Relaxed crystal structures

InGe6Se8 (R-3), relaxed in r2SCAN+rVV10:
{"group": "R-3", "cell": {"a": 9.245, "c": 15.333}, "sites": [["In", "3a", 0, 0, 0], ["Ge", "18f", 0.0029, 0.2405, 0.3615], ["Se", "6c", 0, 0, 0.2798], ["Se", "18f", 0.0416, 0.7698, 0.0956]]}

Ba2Rh2In (C2/c), relaxed in r2SCAN+rVV10:
{"group": "C2/c", "cell": {"a": 10.579, "b": 6.267, "c": 8.177, "beta": 103.51}, "sites": [["Ba", "8f", 0.1468, 0.1345, 0.1447], ["Rh", "8f", 0.1416, 0.3501, 0.5098], ["In", "4e", 0, 0.5956, 0.25]]}

MgPtIn (F-43m), relaxed in r2SCAN+rVV10:
{"group": "F-43m", "cell": {"a": 6.296}, "sites": [["Mg", "4a", 0, 0, 0], ["Pt", "4c", 0.25, 0.25, 0.25], ["In", "4b", 0.5, 0.5, 0.5]]}

MgPtIn (Pnma), relaxed in r2SCAN+rVV10:
{"group": "Pnma", "cell": {"a": 6.009, "b": 4.269, "c": 8.675}, "sites": [["Mg", "4c", 0.0425, 0.25, 0.6918], ["In", "4c", 0.1824, 0.25, 0.0503], ["Pt", "4c", 0.7416, 0.25, 0.1412]]}

MgPdIn (F-43m), relaxed in r2SCAN+rVV10:
{"group": "F-43m", "cell": {"a": 6.297}, "sites": [["Mg", "4a", 0, 0, 0], ["Pd", "4c", 0.25, 0.25, 0.25], ["In", "4b", 0.5, 0.5, 0.5]]}
